Relaxed structures: Fm-3m BaF2(110) on P-3m1 MgCl2(0001)

5 cells of BaF2(110) on 12 of MgCl2(0001), with [1-1-1] along [11-20]; the film is strained by +1.7% and −0.3% in the plane and −0.5% along its normal. The learned potential PET-MAD placed the film on the substrate, for up to three pairs of terminations. DFT then relaxed up to 6 Å on each side of the interface, with the rest of the substrate held and the rest of the film rigid, and the same atoms of each slab alone.

The interface (45 Ba, 96 Cl, 90 F and 48 Mg atoms), relaxed in r2SCAN+rVV10:
279
Lattice="-10.8443 0 0 3.6148 -12.5219 0 0 0 53.76" pbc="T T F"
Cl -5.426 -11.482 6.568
Cl -1.811 -11.482 6.568
Cl 1.804 -11.482 6.568
Cl -7.233 -8.352 6.568
Cl -3.618 -8.352 6.568
Cl -0.004 -8.352 6.568
Cl -9.04 -5.221 6.568
Cl -5.426 -5.221 6.568
Cl -1.811 -5.221 6.568
Cl -7.233 -2.091 6.568
Cl -3.618 -2.091 6.568
Cl -0.004 -2.091 6.568
Mg -5.429 -9.396 7.946
Mg -1.814 -9.396 7.946
Mg 1.801 -9.396 7.946
Mg -7.236 -6.266 7.946
Mg -3.621 -6.266 7.946
Mg -0.006 -6.266 7.946
Mg -9.043 -3.135 7.946
Mg -5.429 -3.135 7.946
Mg -1.814 -3.135 7.946
Mg -7.236 -0.005 7.946
Mg -3.621 -0.005 7.946
Mg -0.006 -0.005 7.946
Cl -7.234 -10.44 9.311
Cl -3.62 -10.44 9.311
Cl -0.005 -10.44 9.311
Cl -5.427 -7.309 9.311
Cl -1.812 -7.309 9.311
Cl 1.802 -7.309 9.311
Cl -7.234 -4.178 9.311
Cl -3.62 -4.178 9.311
Cl -0.005 -4.178 9.311
Cl -9.042 -1.048 9.311
Cl -5.427 -1.048 9.311
Cl -1.812 -1.048 9.311
Cl -5.422 -11.478 12.404
Cl -1.807 -11.478 12.404
Cl 1.807 -11.478 12.404
Cl -7.229 -8.348 12.404
Cl -3.615 -8.348 12.404
Cl 0 -8.348 12.404
Cl -9.037 -5.218 12.404
Cl -5.422 -5.218 12.404
Cl -1.807 -5.218 12.404
Cl -7.229 -2.087 12.404
Cl -3.615 -2.087 12.404
Cl 0 -2.087 12.404
Mg -5.422 -9.391 13.77
Mg -1.807 -9.391 13.77
Mg 1.807 -9.391 13.77
Mg -7.23 -6.261 13.77
Mg -3.615 -6.261 13.77
Mg 0 -6.261 13.77
Mg -9.037 -3.13 13.77
Mg -5.422 -3.13 13.77
Mg -1.807 -3.13 13.77
Mg -7.229 0 13.77
Mg -3.615 0 13.77
Mg 0 0 13.77
Cl -7.23 -10.435 15.136
Cl -3.615 -10.435 15.136
Cl 0 -10.435 15.136
Cl -5.422 -7.304 15.136
Cl -1.807 -7.304 15.136
Cl 1.807 -7.304 15.136
Cl -7.229 -4.174 15.136
Cl -3.615 -4.174 15.136
Cl 0 -4.174 15.136
Cl -9.037 -1.044 15.136
Cl -5.422 -1.044 15.136
Cl -1.807 -1.044 15.136
Cl -5.422 -11.478 18.249
Cl -1.807 -11.478 18.249
Cl 1.807 -11.478 18.249
Cl -7.229 -8.348 18.249
Cl -3.615 -8.348 18.249
Cl 0 -8.348 18.249
Cl -9.037 -5.218 18.249
Cl -5.422 -5.218 18.249
Cl -1.807 -5.218 18.249
Cl -7.229 -2.087 18.249
Cl -3.615 -2.087 18.249
Cl 0 -2.087 18.249
Mg -5.422 -9.391 19.615
Mg -1.807 -9.391 19.615
Mg 1.807 -9.391 19.615
Mg -7.23 -6.261 19.615
Mg -3.615 -6.261 19.615
Mg 0 -6.261 19.615
Mg -9.037 -3.13 19.615
Mg -5.422 -3.13 19.615
Mg -1.807 -3.13 19.615
Mg -7.229 0 19.615
Mg -3.615 0 19.615
Mg 0 0 19.615
Cl -7.23 -10.435 20.981
Cl -3.615 -10.435 20.981
Cl 0 -10.435 20.981
Cl -5.422 -7.304 20.981
Cl -1.807 -7.304 20.981
Cl 1.807 -7.304 20.981
Cl -7.229 -4.174 20.981
Cl -3.615 -4.174 20.981
Cl 0 -4.174 20.981
Cl -9.037 -1.044 20.981
Cl -5.422 -1.044 20.981
Cl -1.807 -1.044 20.981
Cl -1.786 -11.484 24.045
Cl -5.398 -11.473 24.093
Cl 1.825 -11.492 24.088
Cl -7.205 -8.361 24.091
Cl -3.613 -8.357 24.067
Cl 0.036 -8.348 24.067
Cl -9.021 -5.218 24.096
Cl -5.392 -5.213 24.06
Cl -1.792 -5.226 24.066
Cl -7.229 -2.099 24.08
Cl -3.59 -2.089 24.058
Cl 0.036 -2.088 24.092
Mg -1.788 -9.39 25.397
Mg 1.831 -9.418 25.45
Mg -7.179 -6.255 25.426
Mg -3.597 -6.275 25.445
Mg -0.007 -6.26 25.449
Mg -5.401 -3.118 25.434
Mg -1.784 -3.14 25.419
Mg -7.185 -0.008 25.435
Mg -3.622 -0.012 25.445
Mg -7.202 -12.512 25.453
Mg -5.401 -9.39 25.488
Mg -9.019 -3.15 25.486
Cl -3.57 -10.446 26.816
Cl 0 -10.439 26.808
Cl -5.395 -7.289 26.829
Cl -1.796 -7.327 26.81
Cl 1.831 -7.307 26.786
Cl -7.185 -4.183 26.827
Cl -3.597 -4.171 26.807
Cl 0 -4.179 26.842
Cl -1.792 -1.054 26.806
Cl -9.007 -1.04 26.823
Cl -5.403 -1.05 26.813
Cl -7.207 -10.443 26.854
F 2.869 -12.401 29.928
F -2.714 -12.233 29.906
F -4.358 -2.385 29.904
F -9.936 -2.221 29.933
Ba -5.348 -12.3 30.012
F -4.366 -9.874 29.953
Ba -1.727 -9.805 29.992
F 0.913 -9.731 29.953
F -0.733 -7.385 29.963
F -6.337 -7.234 29.971
F -7.981 -4.891 29.959
Ba -5.343 -4.814 29.993
F -2.706 -4.744 29.951
Ba -1.72 -2.32 30.008
Ba 1.888 -7.311 30.088
F -0.822 -11.061 32.04
Ba 1.886 -11.078 31.98
Ba -5.337 -8.561 31.997
Ba -1.732 -6.059 31.994
F -6.246 -3.558 32.042
Ba -8.955 -3.543 31.983
F -2.641 -1.066 32.048
Ba -5.341 -1.049 31.957
F -6.258 -11.072 32.067
F -8.034 -8.577 32.105
F -2.634 -8.572 32.056
F -4.433 -6.047 32.056
F 0.965 -6.045 32.104
F -0.811 -3.548 32.065
F -8.041 -1.033 32.051
Ba -5.339 -12.319 34.235
F -2.64 -12.329 34.2
F 2.805 -12.319 34.21
F -4.42 -9.814 34.216
Ba -1.725 -9.82 34.231
F 0.967 -9.825 34.21
F -6.256 -7.307 34.219
F -0.812 -7.314 34.218
F -8.034 -4.797 34.211
Ba -5.343 -4.8 34.231
F -2.647 -4.807 34.215
F -9.873 -2.301 34.212
F -4.426 -2.292 34.2
Ba -1.729 -2.301 34.234
Ba 1.888 -7.311 34.251
F -6.258 -11.065 36.385
F -0.809 -11.068 36.385
Ba 1.889 -11.067 36.385
F -8.039 -8.564 36.385
Ba -5.341 -8.563 36.385
F -2.643 -8.561 36.385
F -4.424 -6.059 36.385
Ba -1.726 -6.059 36.385
F 0.971 -6.056 36.385
Ba -8.956 -3.554 36.385
F -6.258 -3.552 36.385
F -0.809 -3.555 36.385
F -8.039 -1.051 36.385
Ba -5.341 -1.05 36.385
F -2.643 -1.048 36.385
Ba -5.341 -12.319 38.551
F -2.643 -12.317 38.55
F 2.805 -12.32 38.55
F -4.424 -9.816 38.55
Ba -1.726 -9.815 38.551
F 0.971 -9.813 38.55
F -6.258 -7.308 38.55
F -0.809 -7.311 38.55
Ba 1.889 -7.311 38.551
F -8.039 -4.807 38.55
Ba -5.341 -4.806 38.551
F -2.644 -4.804 38.55
F -9.873 -2.3 38.55
F -4.424 -2.303 38.55
Ba -1.726 -2.302 38.551
F -6.258 -11.065 40.716
F -0.809 -11.068 40.716
Ba 1.889 -11.067 40.716
F -8.039 -8.564 40.716
Ba -5.341 -8.563 40.716
F -2.643 -8.561 40.716
F -4.424 -6.059 40.716
Ba -1.726 -6.059 40.716
F 0.971 -6.056 40.716
Ba -8.956 -3.554 40.716
F -6.258 -3.552 40.716
F -0.809 -3.555 40.716
F -8.039 -1.051 40.716
Ba -5.341 -1.05 40.716
F -2.643 -1.048 40.716
Ba -5.342 -12.32 42.868
F -2.642 -12.325 42.902
F 2.804 -12.315 42.902
F -4.425 -9.81 42.902
Ba -1.728 -9.816 42.868
F 0.973 -9.82 42.902
F -6.256 -7.316 42.902
F -0.811 -7.306 42.902
Ba 1.887 -7.312 42.868
F -8.04 -4.801 42.902
Ba -5.342 -4.807 42.868
F -2.642 -4.812 42.902
F -9.871 -2.307 42.902
F -4.426 -2.297 42.902
Ba -1.728 -2.303 42.868
F -6.253 -11.074 45.053
F -0.819 -11.059 45.053
Ba 1.885 -11.068 45.134
F -8.048 -8.554 45.053
Ba -5.344 -8.564 45.134
F -2.638 -8.57 45.053
Ba -1.729 -6.06 45.134
F 0.977 -6.065 45.053
F -4.433 -6.05 45.053
Ba -8.959 -3.555 45.134
F -6.253 -3.561 45.053
F -0.819 -3.546 45.053
Ba -5.344 -1.051 45.134
F -2.638 -1.056 45.053
F -8.048 -1.041 45.053
Ba -5.343 -12.321 47.093
Ba -1.729 -9.816 47.093
Ba 1.886 -7.312 47.093
Ba -5.343 -4.808 47.093
Ba -1.729 -2.303 47.093
F 2.88 -12.411 47.172
F -2.72 -12.226 47.173
F -4.35 -9.906 47.172
F 0.894 -9.722 47.173
F -0.735 -7.402 47.172
F -6.335 -7.217 47.173
F -7.965 -4.897 47.172
F -2.72 -4.713 47.173
F -4.35 -2.393 47.172
F -9.95 -2.208 47.173

The strained slab of Fm-3m BaF2(110) alone (45 Ba and 90 F atoms), relaxed in r2SCAN+rVV10:
135
Lattice="-10.8443 0 0 3.6148 -12.5219 0 0 0 30.72" pbc="T T F"
F 2.884 -12.409 6.738
F -2.715 -12.228 6.736
F -4.345 -9.907 6.74
F 0.9 -9.723 6.735
F -0.732 -7.402 6.738
F -6.329 -7.219 6.736
F -7.96 -4.897 6.737
F -2.714 -4.715 6.736
F -4.346 -2.392 6.738
F -9.944 -2.211 6.735
Ba -5.338 -12.322 6.816
Ba -1.723 -9.816 6.817
Ba 1.891 -7.313 6.815
Ba -5.337 -4.808 6.818
Ba -1.723 -2.304 6.817
Ba 1.891 -11.069 8.775
Ba -5.339 -8.565 8.777
Ba -1.725 -6.059 8.776
Ba -8.953 -3.556 8.774
Ba -5.339 -1.051 8.774
F -6.248 -11.075 8.859
F -0.813 -11.06 8.858
F -8.043 -8.555 8.857
F -2.634 -8.57 8.86
F -4.427 -6.051 8.859
F 0.982 -6.066 8.858
F -6.248 -3.561 8.859
F -0.813 -3.547 8.859
F -2.634 -1.057 8.858
F -8.042 -1.044 8.858
Ba -5.339 -12.322 11.045
F -2.638 -12.325 11.013
F 2.808 -12.314 11.012
F -4.422 -9.81 11.012
Ba -1.724 -9.818 11.045
F 0.978 -9.821 11.013
F -6.252 -7.317 11.014
F -0.806 -7.306 11.014
Ba 1.891 -7.313 11.044
F -8.036 -4.801 11.013
Ba -5.339 -4.808 11.045
F -2.637 -4.812 11.013
F -9.867 -2.307 11.014
F -4.421 -2.297 11.012
Ba -1.724 -2.304 11.045
F -6.253 -11.066 13.197
F -0.805 -11.069 13.197
Ba 1.894 -11.068 13.197
F -8.034 -8.565 13.197
Ba -5.336 -8.564 13.197
F -2.639 -8.562 13.197
F -4.419 -6.06 13.197
Ba -1.721 -6.059 13.197
F 0.976 -6.057 13.197
Ba -8.951 -3.555 13.197
F -6.253 -3.553 13.197
F -0.804 -3.556 13.197
F -8.034 -1.052 13.197
Ba -5.336 -1.051 13.197
F -2.639 -1.048 13.197
Ba -5.336 -12.32 15.362
F -2.639 -12.318 15.362
F 2.81 -12.321 15.362
F -4.419 -9.817 15.362
Ba -1.721 -9.816 15.362
F 0.976 -9.814 15.362
F -6.253 -7.309 15.362
F -0.804 -7.312 15.362
Ba 1.893 -7.312 15.362
F -8.034 -4.808 15.362
Ba -5.336 -4.807 15.362
F -2.639 -4.805 15.362
F -9.868 -2.301 15.362
F -4.419 -2.304 15.362
Ba -1.721 -2.303 15.362
F -6.253 -11.066 17.527
F -0.805 -11.069 17.527
Ba 1.894 -11.068 17.528
F -8.034 -8.565 17.527
Ba -5.336 -8.564 17.528
F -2.639 -8.562 17.527
F -4.419 -6.06 17.527
Ba -1.721 -6.059 17.528
F 0.976 -6.057 17.527
Ba -8.951 -3.555 17.528
F -6.253 -3.553 17.527
F -0.804 -3.556 17.527
F -8.034 -1.052 17.527
Ba -5.336 -1.051 17.528
F -2.639 -1.048 17.527
Ba -5.338 -12.321 19.68
F -2.637 -12.326 19.714
F 2.809 -12.316 19.714
F -4.421 -9.811 19.714
Ba -1.723 -9.817 19.68
F 0.978 -9.822 19.714
F -6.252 -7.317 19.714
F -0.806 -7.307 19.714
Ba 1.892 -7.313 19.68
F -8.035 -4.802 19.714
Ba -5.338 -4.808 19.68
F -2.637 -4.813 19.714
F -9.866 -2.308 19.714
F -4.421 -2.298 19.714
Ba -1.723 -2.304 19.68
F -6.248 -11.075 21.865
F -0.814 -11.06 21.865
Ba 1.89 -11.069 21.946
F -8.043 -8.555 21.865
Ba -5.339 -8.565 21.946
F -2.633 -8.571 21.865
F -4.429 -6.051 21.865
Ba -1.724 -6.061 21.946
F 0.982 -6.066 21.865
Ba -8.954 -3.556 21.946
F -6.248 -3.562 21.865
F -0.814 -3.547 21.865
Ba -5.339 -1.052 21.946
F -2.633 -1.057 21.865
F -8.043 -1.042 21.865
Ba -5.338 -12.322 23.904
Ba -1.724 -9.818 23.904
Ba 1.891 -7.313 23.904
Ba -5.338 -4.809 23.904
Ba -1.724 -2.304 23.904
F 2.885 -12.412 23.983
F -2.716 -12.227 23.985
F -4.345 -9.907 23.983
F 0.899 -9.723 23.985
F -0.73 -7.403 23.983
F -6.33 -7.218 23.985
F -7.96 -4.898 23.983
F -2.715 -4.714 23.985
F -4.345 -2.394 23.983
F -9.945 -2.209 23.985
